Relaxed surfaces of As2Ga4O9 (Cccm)

Miller indices refer to the conventional cell with roughly a = 11.2 Å, b = 10.9 Å, c = 5.7 Å. A slab's termination, or an adsorbate's site, needn't be the most stable one. Unless it was free, the lattice is the bulk crystal's, which may come from another functional.

A (100) slab (8 As, 16 Ga and 36 O atoms), relaxed in r2SCAN with the first 26 atoms held:
60
Lattice="5.7976 0 0 0 10.8319 0 0 0 24.7214" pbc="T T F"
O 1.449 0 10.217
O 4.348 0 10.217
Ga 0 0.876 11.062
O 0 2.708 11.124
O 2.899 8.124 11.124
Ga 2.899 9.956 11.062
Ga 0 4.54 11.187
Ga 2.899 6.292 11.187
O 1.449 5.416 12.032
O 4.348 5.416 12.032
O 2.899 0.062 12.689
O 0 10.769 12.689
As 2.899 2.696 13.045
As 0 8.136 13.045
O 0 4.116 13.883
O 2.899 6.716 13.883
Ga 1.449 0 13.984
Ga 4.348 0 13.984
O 1.449 1.983 13.984
O 4.348 1.983 13.984
Ga 1.449 5.416 13.984
Ga 4.348 5.416 13.984
O 1.449 8.848 13.984
O 4.348 8.848 13.984
O 2.899 4.116 14.085
O 0 6.716 14.085
O 0 4.954 7.032
O 2.899 5.878 7.032
As 0 3.094 7.06
As 2.899 7.738 7.06
O 0 1.205 8.002
O 2.899 1.261 7.961
O 0 9.571 7.961
O 2.899 9.627 8.002
O 1.536 3.439 8.135
O 4.262 3.439 8.135
O 1.363 7.393 8.135
O 4.435 7.393 8.135
Ga 1.449 0 8.314
Ga 4.348 0 8.314
Ga 1.449 5.416 8.282
Ga 4.348 5.416 8.282
As 2.899 2.659 9.051
As 0 8.173 9.051
O 2.899 5.358 9.572
O 0 5.474 9.572
As 0 2.609 14.968
As 2.899 8.223 14.968
O 0 0.209 15.234
O 2.899 10.622 15.234
O 1.449 5.416 15.99
O 4.348 5.416 15.99
Ga 2.899 4.261 16.344
Ga 0 6.571 16.344
O 2.899 2.577 16.723
O 0 8.255 16.723
Ga 2.899 0.66 17.031
Ga 0 10.172 17.031
O 1.449 0 17.783
O 4.348 0 17.783

A (111) slab (12 As, 24 Ga and 54 O atoms), relaxed in r2SCAN:
90
Lattice="7.8768 0 0 0.429 9.771 0 0 0 27.316" pbc="T T F"
O 1.377 3.415 7.069
O 2.627 8.442 7.062
As 2.121 0.396 7.266
O 0.366 0.627 7.251
As 5.768 5.344 7.422
O 3.866 5.581 7.406
Ga 7.881 2.457 7.813
Ga 3.958 7.496 7.942
Ga 2.519 4.282 8.217
O 5.106 9.055 8.335
O 6.596 4.111 8.367
O 6.304 1.564 8.512
Ga 6.93 9.494 8.498
O 5.699 6.594 8.719
O 3.818 3.517 9.237
O 1.319 5.395 9.231
O 2.288 0.606 9.299
O 8.088 8.493 9.407
O 0.811 2.707 9.549
O 3.219 7.584 9.637
Ga 5.178 2.461 9.761
Ga 1.387 7.17 9.879
Ga 7.781 4.321 10.085
Ga 4.102 9.268 10.119
As 1.17 1.295 10.583
As 5.353 6.322 10.558
O 7.076 6.008 10.746
O 4.719 0.954 10.795
O 6.399 3.265 10.946
O 5.499 8.09 11.008
O 2.367 2.287 11.63
O 1.475 7.016 11.741
O 3.171 9.38 11.832
O 0.804 4.328 11.865
As 2.536 4.079 12.066
As 6.698 9.027 12.114
Ga 3.73 1.132 12.503
Ga 7.894 5.989 12.514
Ga 6.45 3.1 12.836
Ga 2.649 7.923 12.899
O 4.629 2.736 13.099
O 6.932 7.593 13.103
O 6.464 4.934 13.302
O 5.524 9.747 13.366
O 7.662 1.995 13.658
O 3.938 6.88 13.658
O 2.352 4.013 13.95
O 1.412 8.826 14.014
O 2.818 1.253 14.217
O 0.944 6.167 14.213
Ga 5.228 5.837 14.417
Ga 0.998 0.889 14.48
Ga 3.717 2.857 14.813
Ga 7.86 7.771 14.802
As 1.179 4.733 15.202
As 5.341 9.681 15.25
O 4.706 4.38 15.484
O 7.073 9.432 15.451
O 6.402 6.744 15.575
O 5.081 1.702 15.686
O 2.378 5.67 16.308
O 1.048 0.724 16.37
O 2.729 3.035 16.521
O 0.801 7.752 16.57
As 6.278 2.694 16.733
As 2.524 7.438 16.758
Ga 3.774 4.492 17.197
Ga 7.973 9.439 17.231
Ga 6.49 6.59 17.437
Ga 2.269 1.528 17.555
O 4.658 6.176 17.679
O 6.637 1.282 17.767
O 7.666 5.267 17.909
O 5.16 3.383 18.017
O 3.63 0.472 18.079
O 6.557 8.365 18.085
O 2.177 7.166 18.597
O 1.143 2.425 18.804
Ga 0.947 4.266 18.818
O 1.281 9.649 18.949
O 2.77 4.705 18.981
Ga 5.358 9.478 19.099
Ga 3.919 6.264 19.374
Ga 7.443 1.532 19.503
O 4.011 8.179 19.91
As 2.109 8.416 19.894
O 7.082 3.362 20.065
As 5.326 3.593 20.05
O 6.071 0.574 20.247
O 5.25 5.318 20.255

A (131) slab (16 As, 32 Ga and 72 O atoms), relaxed in r2SCAN with the first 40 atoms held:
120
Lattice="9.7804 0 0 3.2525 12.4049 0 0 0 25.7932" pbc="T T F"
O 9.582 3.439 10.822
O 10.03 10.721 10.976
O 6.698 7.421 11.133
O 7.25 10.234 11.182
O 9.17 0.233 11.416
O 10.796 6.435 11.416
O 4.562 2.636 11.651
O 5.114 5.449 11.7
O 1.783 2.149 11.857
O 12.011 9.431 12.01
Ga 3.421 1.135 12.157
Ga 5.047 7.338 12.157
O 7.864 5.244 12.303
As 8.568 3.516 12.39
As 10.208 9.715 12.409
O 4.91 9.245 12.51
O 8.193 12.371 12.508
O 5.532 12.039 12.662
Ga 0.441 0.015 12.902
Ga 4.682 4.061 12.891
Ga 1.994 6.121 12.935
Ga 6.382 10.36 12.858
O 2.844 4.441 13.132
O 9.963 4.11 13.285
O 3.465 7.236 13.283
As 6.335 0.56 13.404
As 7.948 6.766 13.384
O 10.292 11.236 13.491
Ga 1.702 2.941 13.637
Ga 3.329 9.143 13.637
O 6.145 7.05 13.783
O 3.34 1.927 13.937
O 0.561 1.44 14.142
O 3.261 11.032 14.093
O 5.733 3.843 14.377
O 7.36 10.046 14.377
O 10.906 6.247 14.612
O 11.458 9.06 14.661
O 8.126 5.76 14.817
O 5.321 0.637 14.971
O 9.772 0.193 6.713
O 3.525 9.604 7.122
O 10.774 9.749 7.173
Ga 12.19 11.105 7.263
O 7.553 4.413 7.489
As 4.969 0.414 7.618
Ga 11.804 8.215 7.667
O 3.192 0.116 7.759
Ga 9.856 1.607 7.816
As 7.503 6.05 7.834
O 3.859 7.246 7.795
Ga 4.919 8.788 7.843
O 10.875 6.729 8.131
O 10.145 3.375 8.229
O 5.063 1.926 8.474
O 6.487 9.064 8.465
O 8.221 1.716 8.732
O 8.676 11.418 8.81
Ga 8.433 3.588 9.001
O 5.78 5.992 9.003
Ga 10.102 10.093 8.987
O 11.583 11.358 8.987
As 4.008 6.195 9.249
O 1.305 1.297 9.337
As 5.599 12.204 9.287
O 8.394 5.848 9.433
O 11.667 8.79 9.534
O 9.096 8.549 9.583
Ga 10.11 6.92 9.79
Ga 8.098 0.433 10.051
Ga 7.327 8.776 10.072
Ga 5.637 2.392 10.157
O 6.94 3.714 10.222
O 3.602 0.46 10.338
As 1.496 3.003 10.272
O 4.051 7.689 10.416
As 3.207 9.434 10.464
O 6.431 0.828 10.671
Ga 6.733 5.537 10.694
Ga 8.418 11.743 10.697
O 8.472 3.248 15.122
Ga 9.738 4.738 15.096
Ga 11.423 10.944 15.1
As 5.168 7.047 15.329
O 4.324 8.791 15.377
As 3.627 1.073 15.522
O 1.521 3.616 15.455
O 7.963 0.362 15.571
Ga 9.267 1.684 15.636
Ga 6.806 3.642 15.742
Ga 10.829 7.705 15.721
Ga 8.046 9.561 16.003
O 9.06 7.931 16.21
O 6.489 7.69 16.259
O 9.762 10.633 16.36
O 3.818 2.779 16.456
As 2.776 4.277 16.507
As 4.367 10.286 16.544
Ga 6.471 0.488 16.792
O 6.573 5.123 16.806
Ga 8.054 6.388 16.806
O 12.376 10.489 16.79
O 9.48 5.063 16.984
O 6.682 2.36 17.062
O 9.84 2.15 17.319
O 11.669 7.417 17.328
O 4.758 0.701 17.564
O 7.281 9.752 17.662
Ga 5.048 2.469 17.978
O 1.931 3.96 18.034
Ga 3.457 7.692 17.95
O 4.516 9.235 17.999
As 10.653 10.431 17.959
Ga 6.352 8.266 18.127
As 9.935 3.662 18.175
O 10.603 12.068 18.305
Ga 5.966 5.375 18.53
O 7.382 6.732 18.621
O 4.851 6.877 18.671
O 5.132 3.883 19.08

A (221) slab (16 As, 32 Ga and 72 O atoms), relaxed in r2SCAN with the first 59 atoms held:
120
Lattice="7.8768 0 0 0.429 14.0111 0 0 0 28.8297" pbc="T T F"
O 1.417 13.948 11.257
O 7.662 4.989 11.555
O 5.088 2.981 11.933
O 6.459 10.042 11.852
Ga 2.204 1.105 12.117
As 1.188 8.125 12.096
O 2.827 4.464 12.329
Ga 3.724 6.189 12.368
O 0.821 11.426 12.393
Ga 7.877 13.194 12.368
O 6.481 0.874 12.458
O 4.707 7.863 12.483
Ga 1 4.218 12.691
As 2.552 11.249 12.655
O 2.36 9.396 12.804
O 0.988 2.336 12.885
O 3.509 0.383 13.182
O 6.459 12.441 13.479
O 5.088 5.38 13.56
As 4.896 3.528 13.709
Ga 6.448 10.558 13.672
O 2.741 6.914 13.881
O 0.967 13.903 13.906
Ga 7.448 1.582 13.995
O 6.627 3.351 13.97
Ga 3.724 8.588 13.995
O 4.621 10.313 14.035
Ga 5.244 13.671 14.247
As 6.26 6.652 14.267
O 2.36 11.795 14.431
O 0.988 4.735 14.512
O 7.662 9.787 14.809
O 6.03 0.829 15.106
O 5.088 7.779 15.187
Ga 2.204 5.903 15.371
As 1.188 12.923 15.351
O 0.392 2.213 15.648
Ga 7.448 3.981 15.623
O 2.827 9.262 15.583
Ga 3.724 10.987 15.623
O 6.481 5.672 15.712
O 4.707 12.661 15.737
As 2.123 2.036 15.909
Ga 1 9.016 15.946
O 1.931 0.183 16.058
O 0.988 7.134 16.139
O 3.509 5.181 16.436
O 6.03 3.228 16.734
O 5.088 10.178 16.815
Ga 6.019 1.345 16.927
As 4.896 8.326 16.964
O 2.741 11.712 17.135
O 0.538 4.69 17.16
Ga 7.448 6.38 17.25
O 6.627 8.149 17.225
Ga 3.724 13.386 17.25
O 4.192 1.1 17.289
Ga 4.815 4.458 17.502
As 6.26 11.45 17.522
O 6.718 2.478 7.127
O 3.377 11.398 7.243
O 4.567 0.478 7.419
Ga 6.33 0.819 7.597
As 0.582 10.893 7.839
Ga 4.095 12.927 7.813
O 1.622 9.453 7.962
Ga 5.98 3.709 8.147
O 7.959 13.706 8.164
O 6.515 5.261 8.632
Ga 3.234 10.215 8.611
O 0.902 6.808 8.723
O 2.486 0.04 8.761
O 7.213 10.069 8.88
O 4.514 3.059 9.042
Ga 3.656 1.423 9.169
As 2.534 6.474 9.237
Ga 7.982 8.328 9.192
O 5.102 12.182 9.173
O 1.374 11.594 9.382
O 2.3 4.804 9.479
Ga 1.302 13.506 9.469
O 4.037 9.506 9.981
O 5.149 0.662 10.213
O 6.542 7.632 10.193
Ga 6.475 5.727 10.4
O 2.752 2.127 10.647
Ga 3.52 3.936 10.6
O 0.984 9.173 10.661
Ga 7.806 10.759 10.729
O 7.083 12.559 10.728
As 5.31 12.827 10.731
O 4.664 5.498 10.826
Ga 5.322 8.771 11.018
As 6.246 1.946 11.081
O 2.315 7.063 11.212
O 1.913 2.488 17.697
O 0.93 9.697 17.684
O 7.081 0.311 17.972
O 5.925 5.767 18.18
O 5.08 12.458 18.442
As 0.747 3.705 18.603
Ga 2.126 10.784 18.553
Ga 1.096 13.819 18.741
Ga 7.605 8.812 18.781
O 2.402 0.126 18.89
Ga 3.682 1.804 18.932
O 0.431 7.102 18.908
O 4.21 3.481 18.976
O 6.463 10.361 19.004
As 2.141 6.578 19.183
O 1.012 12.073 19.404
O 1.647 4.902 19.586
O 2.966 9.779 19.81
O 4.698 0.717 20.152
Ga 7.489 11.25 20.316
As 4.895 13.06 20.388
O 0.372 9.536 20.574
O 2.134 7.36 20.841
O 6.523 12.593 20.979
As 2.113 9.086 21.189

A (011) slab (16 As, 32 Ga and 72 O atoms), relaxed in r2SCAN:
120
Lattice="11.4389 0 0 0 12.2859 0 0 0 24.222" pbc="T T F"
O 0.705 1.626 7.444
O 4.51 2.026 7.376
O 5.292 5.105 7.372
O 5.014 7.769 7.444
O 1.209 8.169 7.376
O 0.427 11.248 7.372
Ga 2.645 1.847 7.891
Ga 3.074 7.99 7.891
As 10.975 0.334 7.972
As 5.843 0.715 7.962
As 6.183 6.477 7.972
As 11.315 6.858 7.962
Ga 0.08 3.346 8.249
O 9.715 3.252 8.152
O 2.055 3.576 8.158
O 7.443 9.395 8.152
Ga 5.64 9.489 8.249
O 3.664 9.719 8.158
Ga 5.519 3.54 8.359
Ga 0.201 9.683 8.359
O 0.334 5.37 8.769
O 5.386 11.513 8.769
O 2.888 0.476 8.981
O 2.832 6.619 8.981
O 5.927 1.777 9.388
O 7.026 4.153 9.377
Ga 2.768 4.861 9.357
O 11.231 7.919 9.388
O 10.133 10.296 9.377
Ga 2.952 11.003 9.357
Ga 8.748 3.363 9.744
O 4.372 4.002 9.741
Ga 8.41 9.506 9.744
O 1.347 10.145 9.741
O 0.083 0.419 9.862
O 5.637 6.562 9.862
O 0.062 2.999 10.133
O 5.657 9.142 10.133
O 9.528 4.905 10.619
O 7.63 11.048 10.619
Ga 0.002 4.841 10.788
Ga 5.79 4.842 10.82
Ga 5.717 10.984 10.788
Ga 11.369 10.985 10.82
As 1.028 1.686 10.861
As 4.755 1.805 10.942
O 8.67 1.89 10.881
As 4.692 7.829 10.861
As 0.965 7.947 10.942
O 8.489 8.033 10.881
O 1.929 4.697 10.985
O 3.79 10.84 10.985
Ga 8.509 0.189 11.537
O 5.717 0.481 11.549
Ga 8.649 6.332 11.537
O 0.002 6.624 11.549
O 5.757 3.08 11.8
O 11.401 9.223 11.8
O 4.396 5.48 12.137
O 7.043 5.464 12.085
O 1.323 11.623 12.137
O 10.116 11.607 12.085
O 0.038 1.72 12.422
O 5.682 7.863 12.422
O 11.437 4.32 12.673
Ga 2.79 4.612 12.685
O 5.722 10.463 12.673
Ga 2.93 10.755 12.685
O 7.649 0.104 13.237
O 9.51 6.247 13.237
O 2.95 2.911 13.341
As 10.474 2.996 13.28
O 2.769 9.054 13.341
As 6.684 9.139 13.28
As 6.747 3.114 13.361
Ga 5.649 6.101 13.402
Ga 11.437 6.103 13.434
As 10.411 9.257 13.361
Ga 0.07 12.244 13.402
Ga 5.721 12.246 13.434
O 1.91 6.038 13.603
O 3.809 12.181 13.603
O 5.782 1.801 14.089
O 11.376 7.944 14.089
O 5.802 4.382 14.36
O 11.356 10.525 14.36
O 10.092 0.799 14.481
Ga 3.028 1.437 14.478
O 7.067 6.942 14.481
Ga 2.691 7.58 14.478
O 1.306 0.647 14.845
O 0.208 3.024 14.834
O 4.413 6.79 14.845
O 5.512 9.167 14.834
Ga 8.671 6.083 14.865
Ga 8.487 12.226 14.865
O 8.607 4.325 15.241
O 8.551 10.468 15.241
O 11.105 5.574 15.453
O 6.053 11.717 15.453
Ga 11.238 1.26 15.863
Ga 5.92 7.403 15.863
Ga 5.799 1.454 15.973
Ga 11.359 7.597 15.973
O 7.774 1.224 16.064
O 3.996 1.548 16.07
O 9.384 7.367 16.064
O 1.723 7.691 16.07
As 5.256 4.467 16.25
As 0.464 10.61 16.25
Ga 8.365 2.954 16.331
As 0.124 4.085 16.26
Ga 8.794 9.097 16.331
As 5.596 10.228 16.26
O 10.23 2.775 16.846
O 6.425 3.175 16.778
O 6.929 8.917 16.846
O 10.734 9.318 16.778
O 6.147 5.839 16.85
O 11.011 11.982 16.85

A (001) slab (16 As, 32 Ga and 72 O atoms), relaxed in r2SCAN:
120
Lattice="7.8768 0 0 0.858 15.7303 0 0 0 25.5353" pbc="T T F"
O 3.535 10.974 6.842
O 5.629 12.621 6.842
O 7.637 8.779 6.908
O 1.527 14.817 6.908
As 5.929 8.668 7.302
As 3.235 14.928 7.302
Ga 1.946 10.639 7.443
Ga 7.218 12.957 7.443
O 0.644 11.798 7.699
Ga 4.582 11.798 8.123
O 1.961 0.666 8.313
O 6.344 7.199 8.313
O 5.506 2.731 8.369
O 2.8 5.134 8.369
Ga 0.479 8.005 8.43
O 2.018 9.075 8.404
O 7.146 14.52 8.404
Ga 8.685 15.591 8.43
O 5.868 10.13 8.527
O 3.296 13.465 8.527
Ga 4.153 3.933 8.695
O 7.038 1.011 9.677
As 6.645 2.759 9.73
As 1.661 5.106 9.73
O 1.268 6.854 9.677
O 3.559 11.018 9.761
O 5.605 12.578 9.761
O 7.483 8.811 9.931
As 7.047 10.529 9.905
As 2.117 13.067 9.905
O 1.681 14.784 9.931
Ga 2.744 1.149 9.985
O 3.184 2.961 9.963
O 5.121 4.904 9.963
Ga 5.562 6.716 9.985
Ga 3.097 9.214 9.972
Ga 6.067 14.381 9.972
O 4.269 7.909 10.344
O 4.894 15.686 10.344
Ga 4.582 11.798 11.236
Ga 7.851 0.029 11.315
O 1.405 1.335 11.287
O 5.545 2.535 11.295
O 2.76 5.33 11.295
O 6.901 6.53 11.287
Ga 0.454 7.837 11.315
O 1.842 9.202 11.348
O 5.895 10.333 11.337
O 3.269 13.262 11.337
O 7.322 14.394 11.348
Ga 4.153 3.933 11.43
O 7.049 1.012 12.748
As 5.31 1.33 12.704
Ga 1.406 2.559 12.742
Ga 6.9 5.306 12.742
As 2.996 6.536 12.704
O 1.257 6.853 12.748
O 3.663 10.864 12.703
O 0.644 11.798 12.739
O 5.501 12.731 12.703
O 3.234 2.999 12.832
O 0.215 3.933 12.796
O 5.072 4.866 12.832
O 7.478 8.877 12.787
As 5.739 9.195 12.832
Ga 1.835 10.424 12.793
Ga 7.329 13.172 12.793
As 3.425 14.401 12.832
O 1.686 14.718 12.787
Ga 4.582 11.798 14.106
O 1.413 1.337 14.187
O 5.466 2.468 14.199
O 2.84 5.397 14.199
O 6.893 6.528 14.187
Ga 8.28 7.894 14.22
O 1.834 9.2 14.248
O 5.974 10.4 14.24
O 3.189 13.195 14.24
O 7.33 14.395 14.248
Ga 0.883 15.702 14.22
Ga 4.153 3.933 14.299
O 3.84 0.044 15.192
O 4.465 7.821 15.192
O 7.054 0.946 15.605
Ga 2.668 1.349 15.563
As 6.618 2.664 15.63
As 1.688 5.201 15.63
Ga 5.638 6.516 15.563
O 1.252 6.919 15.605
Ga 3.173 9.015 15.55
O 3.613 10.826 15.573
O 5.55 12.769 15.573
Ga 5.991 14.581 15.55
O 3.13 3.152 15.774
O 5.176 4.713 15.774
As 7.074 10.624 15.805
As 2.09 12.971 15.805
O 7.467 8.876 15.859
O 1.697 14.719 15.859
Ga 4.582 11.798 16.84
O 5.439 2.265 17.009
O 2.867 5.6 17.009
Ga 0.05 0.14 17.105
O 1.589 1.21 17.131
O 6.717 6.655 17.131
Ga 8.256 7.726 17.105
O 2.39 8.531 17.222
O 5.935 10.596 17.167
O 3.229 12.999 17.167
O 6.773 15.065 17.222
Ga 4.153 3.933 17.412
O 0.215 3.933 17.836
Ga 1.517 2.773 18.092
Ga 6.789 5.092 18.092
As 5.5 0.803 18.233
As 2.806 7.062 18.233
O 7.208 0.913 18.628
O 1.098 6.952 18.628
O 3.106 3.109 18.693
O 5.2 4.756 18.693
